Relaxed structures: Fm-3m NaF(100) on P21/c La2SiO5(100)

5 cells of NaF(100) on 1 of La2SiO5(100), with [031] along [001]; the film is strained by +4.4% and −2.5% in the plane and −0.1% along its normal. The learned potential PET-MAD placed the film on the substrate, for up to three pairs of terminations. DFT then relaxed up to 6 Å on each side of the interface, with the rest of the substrate held and the rest of the film rigid, and the same atoms of each slab alone.

The interface (40 F, 24 La, 40 Na, 60 O and 12 Si atoms), relaxed in r2SCAN+rVV10:
176
Lattice="7.0117 0 0 0 7.5015 0 0 0 56" pbc="T T F"
O 6.694 1.685 6.713
O 3.188 2.057 6.703
O 5.381 4.184 6.662
La 3.077 4.416 6.681
La 6.583 6.833 6.68
O 1.875 7.061 6.66
Si 2.995 0.573 7.293
Si 6.502 3.172 7.297
O 0.812 4.177 7.33
O 4.316 7.069 7.329
O 2.751 0.82 8.935
O 6.256 2.931 8.94
O 3.131 4.634 8.932
O 6.638 6.611 8.932
La 0.793 4.695 9.816
La 4.298 6.557 9.814
La 0.518 1.007 10.059
La 4.025 2.742 10.062
O 5.261 0.927 10.944
O 1.755 2.817 10.946
O 5.526 4.762 11.013
O 2.02 6.491 11.013
O 0.614 0.531 12.525
O 4.12 3.22 12.525
Si 5.333 4.335 12.576
Si 1.827 6.917 12.576
O 3.093 0.281 13.154
O 6.598 3.47 13.154
La 5.428 1.155 13.372
La 1.922 2.596 13.372
O 1.589 5.646 13.531
O 5.095 5.607 13.531
O 0.286 1.856 15.162
O 3.792 1.895 15.162
La 6.964 4.905 15.322
La 3.458 6.347 15.322
O 2.288 4.032 15.539
O 5.793 7.221 15.539
Si 0.047 0.585 16.117
Si 3.553 3.166 16.117
O 4.766 4.281 16.168
O 1.26 6.971 16.168
O 6.862 0.994 17.694
O 3.356 2.757 17.694
O 0.116 4.699 17.75
O 3.622 6.553 17.75
La 4.862 4.686 18.642
La 1.357 6.566 18.642
La 4.567 0.935 18.845
La 1.062 2.816 18.845
O 2.303 0.948 19.738
O 5.808 2.802 19.738
O 2.568 4.744 19.794
O 6.074 6.508 19.794
O 4.664 0.531 21.319
O 1.158 3.22 21.319
Si 2.371 4.335 21.37
Si 5.877 6.917 21.37
O 0.131 0.281 21.948
O 3.637 3.47 21.948
La 2.466 1.155 22.166
La 5.972 2.596 22.166
O 2.132 5.607 22.325
O 5.638 5.646 22.325
O 0.83 1.895 23.956
O 4.335 1.856 23.956
La 4.002 4.905 24.116
La 0.496 6.347 24.116
O 6.337 4.032 24.333
O 2.831 7.221 24.333
Si 4.097 0.585 24.911
Si 0.591 3.166 24.911
O 1.804 4.281 24.962
O 5.31 6.971 24.962
O 3.887 0.992 26.485
O 0.407 2.747 26.481
O 4.153 4.707 26.546
O 0.666 6.573 26.553
La 1.887 4.739 27.425
La 5.4 6.515 27.442
La 5.115 2.826 27.62
La 1.632 0.93 27.699
O 6.312 0.936 28.454
O 2.772 2.845 28.536
O 6.682 4.615 28.547
O 3.177 6.649 28.694
O 5.108 3.289 30.072
Si 6.372 4.376 30.168
O 1.567 0.414 30.267
Si 2.915 6.933 30.324
La 6.306 0.861 30.738
O 6.074 5.845 30.761
La 2.852 3.038 30.859
O 0.471 3.408 30.893
O 3.986 0.525 30.956
O 2.77 5.492 31.04
Na 5.291 5.868 32.947
F 4.513 3.612 33.095
F 6.258 0.909 33.206
F 1.994 2.286 33.167
Na 6.873 3.24 33.247
Na 4.056 1.369 33.439
Na 2.547 4.831 33.396
Na 1.306 7.46 33.385
F 0.423 5.386 33.537
F 3.39 6.821 33.644
Na 6.122 0.752 35.614
Na 1.913 2.308 35.61
F 6.806 3.027 35.562
Na 4.707 3.808 35.594
F 1.225 0.086 35.668
F 4.035 1.571 35.664
F 2.592 4.527 35.656
Na 0.477 5.313 35.706
F 5.402 6.024 35.695
Na 3.33 6.789 35.781
F 6.111 0.791 37.93
Na 4.013 1.557 37.943
F 1.903 2.296 37.928
Na 6.809 3.033 37.91
F 4.716 3.793 37.929
Na 2.61 4.529 37.947
Na 1.201 0.054 37.951
F 0.51 5.289 37.956
Na 5.414 6.037 37.958
F 3.304 6.795 37.987
F 1.204 0.041 40.228
Na 6.112 0.791 40.228
F 4.009 1.542 40.228
Na 1.905 2.292 40.228
F 6.814 3.042 40.228
Na 4.71 3.792 40.228
F 2.607 4.542 40.228
Na 0.503 5.292 40.228
F 5.411 6.042 40.228
Na 3.308 6.793 40.228
Na 1.204 0.041 42.5
F 6.112 0.791 42.5
Na 4.009 1.542 42.5
F 1.905 2.292 42.5
Na 6.814 3.042 42.5
F 4.71 3.792 42.5
Na 2.607 4.542 42.5
F 0.503 5.292 42.5
Na 5.411 6.042 42.5
F 3.308 6.793 42.5
F 1.204 0.041 44.771
Na 6.112 0.791 44.771
F 4.009 1.542 44.771
Na 1.905 2.292 44.771
F 6.814 3.042 44.771
Na 4.71 3.792 44.771
F 2.607 4.542 44.771
Na 0.503 5.292 44.771
F 5.411 6.042 44.771
Na 3.308 6.793 44.771
Na 1.21 0.047 47.058
F 6.119 0.794 47.054
Na 4.015 1.547 47.058
F 1.912 2.294 47.054
Na 6.82 3.047 47.058
F 4.717 3.795 47.054
Na 2.613 4.548 47.058
F 0.51 5.295 47.054
Na 5.417 6.048 47.058
F 3.314 6.795 47.054
Na 6.113 0.791 49.327
Na 1.906 2.291 49.327
Na 4.711 3.791 49.327
Na 0.504 5.292 49.327
Na 3.308 6.792 49.327
F 1.205 0.041 49.361
F 4.01 1.541 49.361
F 6.815 3.042 49.361
F 2.608 4.542 49.361
F 5.412 6.042 49.361

The strained slab of Fm-3m NaF(100) alone (40 F and 40 Na atoms), relaxed in r2SCAN+rVV10:
80
Lattice="7.0117 0 0 0 7.5015 0 0 0 30.24" pbc="T T F"
Na 1.2 0.033 7.147
F 6.108 0.784 7.131
Na 4.005 1.536 7.147
F 1.902 2.285 7.131
Na 6.81 3.034 7.148
F 4.707 3.785 7.132
Na 2.605 4.538 7.148
F 0.5 5.287 7.132
Na 5.408 6.037 7.15
F 3.304 6.786 7.132
F 1.2 0.036 9.425
Na 6.109 0.785 9.422
F 4.005 1.535 9.425
Na 1.901 2.285 9.421
F 6.809 3.035 9.425
Na 4.705 3.784 9.422
F 2.603 4.536 9.425
Na 0.498 5.284 9.422
F 5.407 6.037 9.427
Na 3.303 6.787 9.423
Na 1.2 0.034 11.709
F 6.109 0.786 11.709
Na 4.005 1.535 11.709
F 1.902 2.286 11.708
Na 6.809 3.035 11.709
F 4.706 3.786 11.709
Na 2.602 4.535 11.709
F 0.499 5.286 11.709
Na 5.407 6.036 11.709
F 3.304 6.787 11.709
F 1.2 0.035 13.992
Na 6.109 0.785 13.992
F 4.005 1.535 13.992
Na 1.901 2.286 13.992
F 6.81 3.036 13.992
Na 4.706 3.786 13.992
F 2.603 4.536 13.992
Na 0.499 5.286 13.992
F 5.407 6.036 13.992
Na 3.304 6.787 13.992
Na 1.2 0.035 16.263
F 6.109 0.785 16.263
Na 4.005 1.535 16.263
F 1.901 2.286 16.263
Na 6.81 3.036 16.263
F 4.706 3.786 16.263
Na 2.603 4.536 16.263
F 0.499 5.286 16.263
Na 5.407 6.036 16.263
F 3.304 6.787 16.263
F 1.2 0.035 18.535
Na 6.109 0.785 18.535
F 4.005 1.535 18.535
Na 1.901 2.286 18.535
F 6.81 3.036 18.535
Na 4.706 3.786 18.535
F 2.603 4.536 18.535
Na 0.499 5.286 18.535
F 5.407 6.036 18.535
Na 3.304 6.787 18.535
Na 1.206 0.041 20.822
F 6.115 0.788 20.817
Na 4.011 1.541 20.822
F 1.908 2.288 20.817
Na 6.816 3.041 20.822
F 4.713 3.789 20.817
Na 2.609 4.542 20.822
F 0.506 5.289 20.817
Na 5.413 6.042 20.822
F 3.311 6.789 20.817
F 1.201 0.035 23.124
Na 6.109 0.785 23.091
F 4.006 1.535 23.124
Na 1.902 2.285 23.091
F 6.811 3.035 23.124
Na 4.707 3.785 23.091
F 2.604 4.536 23.124
Na 0.5 5.286 23.091
F 5.409 6.036 23.124
Na 3.305 6.786 23.091
